Relaxed structures: Cmcm ZrSi2(010) on R-3m BaTiF6(10-10)

4 cells of ZrSi2(010) on 1 of BaTiF6(10-10), with [001] along [0001]; the film is strained by −0.2% and −2.1% in the plane and +1.0% along its normal. The learned potential PET-MAD placed the film on the substrate, for up to three pairs of terminations. DFT then relaxed up to 6 Å on each side of the interface, with the rest of the substrate held and the rest of the film rigid, and the same atoms of each slab alone.

The interface (9 Ba, 54 F, 32 Si, 9 Ti and 16 Zr atoms), relaxed in r2SCAN+rVV10:
120
Lattice="7.1765 0 0 0 7.3458 0 0 0 48" pbc="T T F"
F 4.718 0.002 6.873
F 7.165 1.252 7.529
F 0.005 6.113 7.53
Ti 6.004 0.004 8.199
Ba 2.388 0.004 8.482
F 4.875 1.337 9.017
F 7.14 3.68 9.04
F 4.883 6.009 9.017
F 2.309 2.408 9.569
F 2.312 4.944 9.572
F 7.057 0.005 9.796
Ti 1.176 3.676 10.393
Ba 4.8 3.675 10.452
F 2.444 0.002 11.117
F 0.134 2.379 11.232
F 0.132 4.972 11.233
F 4.696 1.285 11.842
F 2.383 3.676 11.849
F 4.697 6.062 11.841
Ba 7.161 0.002 12.534
Ti 3.585 0 12.615
F 4.849 3.673 13.224
F 2.457 1.294 13.344
F 2.457 6.052 13.344
F 7.111 2.379 13.971
F 7.111 4.967 13.971
F 4.719 0 14.091
Ba 2.392 3.673 14.718
Ti 5.981 3.673 14.718
F 0.065 0 15.345
F 4.849 2.379 15.465
F 4.849 4.967 15.465
F 2.327 1.294 16.091
F 2.327 6.052 16.091
F 7.111 3.673 16.212
Ti 1.196 0 16.838
Ba 4.784 0 16.838
F 2.457 3.673 17.465
F 0.065 1.294 17.585
F 0.065 6.052 17.585
F 4.719 2.379 18.212
F 4.719 4.967 18.212
F 2.327 0 18.332
Ba 0 3.673 18.959
Ti 3.588 3.673 18.959
F 4.849 0 19.586
F 2.457 2.379 19.706
F 2.457 4.967 19.706
F 7.111 1.294 20.333
F 7.111 6.052 20.333
F 4.719 3.673 20.453
Ti 5.987 0.004 21.061
Ba 2.398 7.312 21.094
F 4.834 6.023 21.77
F 4.895 1.281 21.942
F 0.018 3.645 21.855
F 2.249 2.277 22.498
F 2.262 4.929 22.537
F 0.002 7.288 22.544
Ba 4.755 3.76 23.081
Ti 1.191 3.585 23.336
F 7.155 2.329 24.131
F 0.006 4.846 24.167
F 2.425 7.25 24.19
F 4.761 6.735 24.28
F 2.468 3.556 24.682
Ba 7.175 7.252 25.149
Ti 3.551 7.034 25.713
F 4.888 1.074 26.25
F 2.154 5.757 26.296
F 2.236 1.087 26.352
F 4.819 5.591 26.366
Zr 1.774 1.515 28.414
Zr 5.303 1.512 28.409
Zr 1.765 5.226 28.38
Zr 5.312 5.218 28.415
Si 7.129 3.363 28.672
Si 7.127 7.044 28.82
Si 3.538 3.371 29.047
Si 3.54 7.036 29.172
Si 1.689 3.371 30.526
Si 5.394 3.363 30.524
Si 1.685 7.037 30.581
Si 5.395 7.043 30.582
Zr 3.54 1.537 31.428
Zr 7.13 1.537 31.448
Zr 3.54 5.196 31.429
Zr 7.13 5.197 31.449
Si 1.747 1.53 33.6
Si 5.335 1.53 33.6
Si 3.541 3.367 33.584
Si 7.13 3.367 33.584
Si 1.747 5.203 33.6
Si 5.335 5.203 33.6
Si 3.541 7.04 33.584
Si 7.13 7.04 33.584
Zr 1.747 3.367 35.744
Zr 5.335 3.367 35.744
Zr 1.747 7.04 35.744
Zr 5.335 7.04 35.744
Si 3.541 1.53 36.556
Si 7.129 1.53 36.556
Si 3.541 5.203 36.556
Si 7.129 5.203 36.556
Si 1.746 1.528 38.125
Si 5.334 1.528 38.125
Si 1.746 5.201 38.125
Si 5.334 5.201 38.125
Zr 3.54 3.363 38.874
Zr 7.128 3.363 38.874
Zr 3.54 7.036 38.874
Zr 7.128 7.036 38.874
Si 3.542 1.531 41.058
Si 7.13 1.531 41.058
Si 1.743 3.362 41.07
Si 5.331 3.362 41.07
Si 3.542 5.204 41.058
Si 7.13 5.204 41.058
Si 1.743 7.035 41.07
Si 5.331 7.035 41.07

The strained slab of Cmcm ZrSi2(010) alone (32 Si and 16 Zr atoms), relaxed in r2SCAN+rVV10:
48
Lattice="7.1765 0 0 0 7.3458 0 0 0 25.6" pbc="T T F"
Zr 1.77 1.525 6.461
Zr 5.357 1.525 6.461
Zr 1.769 5.198 6.461
Zr 5.358 5.198 6.461
Si 3.563 3.361 6.906
Si 7.152 3.361 6.907
Si 3.563 7.034 6.91
Si 7.152 7.034 6.907
Si 1.769 3.361 8.552
Si 5.358 3.361 8.552
Si 1.77 7.034 8.553
Si 5.357 7.034 8.553
Zr 3.563 1.526 9.457
Zr 7.152 1.523 9.457
Zr 3.563 5.196 9.457
Zr 7.152 5.199 9.457
Si 1.769 1.525 11.613
Si 5.357 1.525 11.613
Si 3.563 3.361 11.598
Si 7.152 3.361 11.598
Si 1.769 5.197 11.613
Si 5.357 5.197 11.613
Si 3.563 7.034 11.598
Si 7.152 7.034 11.598
Zr 1.769 3.361 13.757
Zr 5.357 3.361 13.757
Zr 1.769 7.034 13.757
Zr 5.357 7.034 13.757
Si 3.563 1.525 14.57
Si 7.151 1.525 14.57
Si 3.563 5.198 14.57
Si 7.151 5.198 14.57
Si 1.768 1.522 16.139
Si 5.356 1.522 16.139
Si 1.768 5.195 16.139
Si 5.356 5.195 16.139
Zr 3.562 3.358 16.887
Zr 7.151 3.358 16.887
Zr 3.562 7.03 16.887
Zr 7.151 7.03 16.887
Si 3.564 1.526 19.072
Si 7.152 1.526 19.072
Si 1.765 3.356 19.084
Si 5.353 3.356 19.084
Si 3.564 5.199 19.072
Si 7.152 5.199 19.072
Si 1.765 7.029 19.084
Si 5.353 7.029 19.084

The interface (9 Ba, 54 F, 32 Si, 9 Ti and 16 Zr atoms), relaxed in r2SCAN+rVV10:
120
Lattice="7.1765 0 0 0 7.3458 0 0 0 48" pbc="T T F"
F 4.718 0.002 6.623
F 7.165 1.252 7.279
F 0.005 6.113 7.28
Ti 6.004 0.004 7.949
Ba 2.388 0.004 8.232
F 4.875 1.337 8.766
F 7.14 3.68 8.79
F 4.883 6.009 8.767
F 2.309 2.408 9.319
F 2.312 4.944 9.322
F 7.057 0.005 9.546
Ti 1.176 3.676 10.143
Ba 4.8 3.675 10.202
F 2.444 0.002 10.867
F 0.134 2.379 10.982
F 0.132 4.972 10.982
F 4.696 1.285 11.591
F 2.383 3.676 11.598
F 4.697 6.062 11.591
Ba 7.161 0.002 12.284
Ti 3.585 0 12.365
F 4.849 3.673 12.974
F 2.457 1.294 13.094
F 2.457 6.052 13.094
F 7.111 2.379 13.721
F 7.111 4.967 13.721
F 4.719 0 13.841
Ba 2.392 3.673 14.468
Ti 5.981 3.673 14.468
F 0.065 0 15.094
F 4.849 2.379 15.215
F 4.849 4.967 15.215
F 2.327 1.294 15.841
F 2.327 6.052 15.841
F 7.111 3.673 15.961
Ti 1.196 0 16.588
Ba 4.784 0 16.588
F 2.457 3.673 17.215
F 0.065 1.294 17.335
F 0.065 6.052 17.335
F 4.719 2.379 17.962
F 4.719 4.967 17.962
F 2.327 0 18.082
Ba 0 3.673 18.709
Ti 3.588 3.673 18.709
F 4.849 0 19.336
F 2.457 2.379 19.456
F 2.457 4.967 19.456
F 7.111 1.294 20.082
F 7.111 6.052 20.082
F 4.719 3.673 20.203
Ba 2.396 0.028 20.806
Ti 5.983 7.344 20.811
F 4.859 1.292 21.582
F 0.035 3.681 21.599
F 4.864 6.061 21.616
F 2.348 2.481 22.164
F 2.221 5.116 22.306
F 7.162 7.341 22.302
Ba 4.788 3.665 22.883
Ti 1.241 3.699 23.056
F 2.453 0.301 23.807
F 0.187 2.366 23.87
F 0.016 4.905 23.904
F 4.901 1.268 24.322
F 2.47 3.709 24.428
F 4.496 5.949 24.401
Ba 0.03 7.3 24.895
Ti 3.713 0.087 25.178
F 2.274 6.794 26.229
F 3.376 1.72 26.307
F 5.087 7.152 26.532
Si 3.483 1.739 28.11
Si 7.115 1.71 28.381
Si 7.098 5.336 28.514
Si 3.51 5.32 28.608
Zr 1.726 7.2 28.926
Zr 5.291 7.215 28.88
Zr 1.703 3.512 28.99
Zr 5.314 3.501 28.982
Si 1.711 1.681 31.061
Si 5.307 1.679 31.059
Si 3.51 3.508 31.113
Si 7.095 3.516 31.122
Si 1.71 5.363 31.09
Si 5.309 5.364 31.083
Si 3.513 7.202 31.087
Si 7.096 7.196 31.079
Zr 3.51 1.683 33.261
Zr 7.099 1.683 33.261
Zr 3.51 5.356 33.261
Zr 7.099 5.356 33.261
Si 1.716 3.52 34.073
Si 5.304 3.52 34.073
Si 1.716 7.193 34.073
Si 5.304 7.193 34.073
Si 3.51 3.52 35.625
Si 7.098 3.52 35.625
Si 3.51 7.193 35.625
Si 7.098 7.193 35.625
Zr 1.716 1.683 36.438
Zr 5.305 1.683 36.438
Zr 1.716 5.356 36.438
Zr 5.305 5.356 36.438
Si 3.51 1.684 38.601
Si 7.098 1.684 38.601
Si 1.715 3.52 38.58
Si 5.303 3.52 38.58
Si 3.51 5.357 38.601
Si 7.098 5.357 38.601
Si 1.715 7.193 38.58
Si 5.303 7.193 38.58
Zr 3.508 3.518 40.709
Zr 7.096 3.518 40.709
Zr 3.508 7.191 40.709
Zr 7.096 7.191 40.709
Si 1.714 1.681 41.346
Si 5.302 1.681 41.346
Si 1.714 5.354 41.346
Si 5.302 5.354 41.346

The strained slab of Cmcm ZrSi2(010) alone (32 Si and 16 Zr atoms), relaxed in r2SCAN+rVV10:
48
Lattice="7.1765 0 0 0 7.3458 0 0 0 26.88" pbc="T T F"
Si 3.56 1.748 7.034
Si 7.148 1.748 7.034
Si 3.56 5.421 7.034
Si 7.148 5.421 7.034
Zr 1.766 3.584 7.552
Zr 5.354 3.584 7.552
Zr 1.766 7.257 7.552
Zr 5.354 7.257 7.552
Si 1.766 1.748 9.675
Si 5.354 1.748 9.675
Si 3.56 3.584 9.702
Si 7.148 3.584 9.702
Si 1.766 5.421 9.675
Si 5.354 5.421 9.675
Si 3.56 7.257 9.702
Si 7.148 7.257 9.702
Zr 3.56 1.748 11.851
Zr 7.148 1.748 11.851
Zr 3.56 5.421 11.851
Zr 7.148 5.421 11.851
Si 1.766 3.584 12.664
Si 5.354 3.584 12.664
Si 1.766 7.257 12.664
Si 5.354 7.257 12.664
Si 3.56 3.584 14.216
Si 7.148 3.584 14.216
Si 3.56 7.257 14.216
Si 7.148 7.257 14.216
Zr 1.766 1.748 15.028
Zr 5.354 1.748 15.028
Zr 1.766 5.421 15.028
Zr 5.354 5.421 15.028
Si 3.559 1.748 17.191
Si 7.148 1.748 17.191
Si 1.765 3.585 17.171
Si 5.353 3.585 17.171
Si 3.559 5.421 17.191
Si 7.148 5.421 17.191
Si 1.765 7.258 17.171
Si 5.353 7.258 17.171
Zr 3.557 3.583 19.3
Zr 7.146 3.583 19.3
Zr 3.557 7.255 19.3
Zr 7.146 7.255 19.3
Si 1.763 1.745 19.937
Si 5.351 1.745 19.937
Si 1.763 5.418 19.937
Si 5.351 5.418 19.937

The interface (9 Ba, 54 F, 32 Si, 9 Ti and 16 Zr atoms), relaxed in r2SCAN+rVV10:
120
Lattice="7.1765 0 0 0 7.3458 0 0 0 48" pbc="T T F"
F 4.718 0.002 6.741
F 7.165 1.252 7.397
F 0.005 6.113 7.398
Ti 6.004 0.004 8.067
Ba 2.388 0.004 8.35
F 4.875 1.337 8.885
F 7.14 3.68 8.908
F 4.883 6.009 8.885
F 2.309 2.408 9.437
F 2.312 4.944 9.44
F 7.057 0.005 9.664
Ti 1.176 3.676 10.261
Ba 4.8 3.675 10.32
F 2.444 0.002 10.986
F 0.134 2.379 11.101
F 0.132 4.972 11.101
F 4.696 1.285 11.71
F 2.383 3.676 11.717
F 4.697 6.062 11.71
Ba 7.161 0.002 12.402
Ti 3.585 0 12.483
F 4.849 3.673 13.092
F 2.457 1.294 13.212
F 2.457 6.052 13.212
F 7.111 2.379 13.839
F 7.111 4.967 13.839
F 4.719 0 13.959
Ba 2.392 3.673 14.586
Ti 5.981 3.673 14.586
F 0.065 0 15.213
F 4.849 2.379 15.333
F 4.849 4.967 15.333
F 2.327 1.294 15.96
F 2.327 6.052 15.96
F 7.111 3.673 16.08
Ti 1.196 0 16.707
Ba 4.784 0 16.707
F 2.457 3.673 17.333
F 0.065 1.294 17.453
F 0.065 6.052 17.453
F 4.719 2.379 18.08
F 4.719 4.967 18.08
F 2.327 0 18.2
Ba 0 3.673 18.827
Ti 3.588 3.673 18.827
F 4.849 0 19.454
F 2.457 2.379 19.574
F 2.457 4.967 19.574
F 7.111 1.294 20.201
F 7.111 6.052 20.201
F 4.719 3.673 20.321
Ba 2.385 7.344 20.877
Ti 5.986 7.345 20.948
F 4.87 1.284 21.744
F 0.047 3.676 21.703
F 4.87 6.056 21.734
F 2.286 2.37 22.295
F 2.299 4.974 22.323
F 7.134 7.342 22.442
Ba 4.829 3.668 23.052
Ti 1.263 3.667 23.16
F 2.61 0.014 23.525
F 0.124 2.393 23.974
F 0.134 4.941 23.983
F 2.526 3.637 24.481
F 4.793 6.026 24.646
F 4.793 1.29 24.699
Ti 3.486 7.324 25.112
Ba 7.168 7.345 25.155
F 2.347 6.044 25.734
F 2.349 1.232 25.793
F 4.427 7.26 26.953
Si 0.913 3.431 28.584
Si 6.383 5.278 28.631
Si 4.503 6.776 28.619
Si 0.88 7.117 28.601
Si 6.37 1.705 28.651
Si 4.424 3.352 28.731
Si 2.596 1.742 28.798
Si 2.644 5.176 28.751
Zr 2.71 7.155 30.85
Zr 6.303 3.487 30.898
Zr 6.318 7.168 30.859
Zr 2.709 3.487 31.002
Si 0.917 1.647 31.684
Si 4.514 1.639 31.678
Si 0.917 5.338 31.685
Si 4.516 5.344 31.678
Si 2.714 1.648 33.239
Si 6.302 1.648 33.239
Si 2.714 5.321 33.239
Si 6.302 5.321 33.239
Zr 0.92 3.485 34.052
Zr 4.508 3.485 34.052
Zr 0.92 7.157 34.052
Zr 4.508 7.157 34.052
Si 0.92 1.648 36.196
Si 4.508 1.648 36.196
Si 2.714 3.484 36.212
Si 6.302 3.484 36.212
Si 0.92 5.321 36.196
Si 4.508 5.321 36.196
Si 2.714 7.157 36.212
Si 6.302 7.157 36.212
Zr 2.713 1.646 38.327
Zr 6.301 1.646 38.327
Zr 2.713 5.319 38.327
Zr 6.301 5.319 38.327
Si 0.918 3.483 39.25
Si 4.507 3.483 39.25
Si 0.918 7.156 39.25
Si 4.507 7.156 39.25
Si 2.713 3.481 40.953
Si 6.301 3.481 40.953
Si 2.713 7.154 40.953
Si 6.301 7.154 40.953
Zr 0.916 1.647 41.29
Zr 4.505 1.647 41.29
Zr 0.916 5.319 41.29
Zr 4.505 5.319 41.29

The strained slab of Cmcm ZrSi2(010) alone (32 Si and 16 Zr atoms), relaxed in r2SCAN+rVV10:
48
Lattice="7.1765 0 0 0 7.3458 0 0 0 25.6" pbc="T T F"
Si 2.702 1.634 6.515
Si 6.291 1.634 6.515
Si 0.909 3.471 6.455
Si 4.497 3.471 6.455
Si 2.702 5.307 6.515
Si 6.291 5.307 6.515
Si 0.909 7.144 6.455
Si 4.497 7.144 6.455
Zr 2.703 3.47 8.77
Zr 6.291 3.47 8.77
Zr 2.703 7.143 8.77
Zr 6.291 7.143 8.77
Si 0.909 1.634 9.453
Si 4.497 1.634 9.453
Si 0.909 5.307 9.453
Si 4.497 5.307 9.453
Si 2.703 1.634 11.032
Si 6.292 1.634 11.032
Si 2.703 5.307 11.032
Si 6.292 5.307 11.032
Zr 0.91 3.47 11.845
Zr 4.498 3.47 11.845
Zr 0.91 7.143 11.845
Zr 4.498 7.143 11.845
Si 0.91 1.634 13.989
Si 4.498 1.634 13.989
Si 2.704 3.47 14.005
Si 6.292 3.47 14.005
Si 0.91 5.307 13.989
Si 4.498 5.307 13.989
Si 2.704 7.143 14.005
Si 6.292 7.143 14.005
Zr 2.702 1.632 16.12
Zr 6.291 1.632 16.12
Zr 2.702 5.305 16.12
Zr 6.291 5.305 16.12
Si 0.908 3.469 17.043
Si 4.496 3.469 17.043
Si 0.908 7.141 17.043
Si 4.496 7.141 17.043
Si 2.702 3.467 18.745
Si 6.291 3.467 18.745
Si 2.702 7.139 18.745
Si 6.291 7.139 18.745
Zr 0.906 1.632 19.083
Zr 4.495 1.632 19.083
Zr 0.906 5.305 19.083
Zr 4.495 5.305 19.083
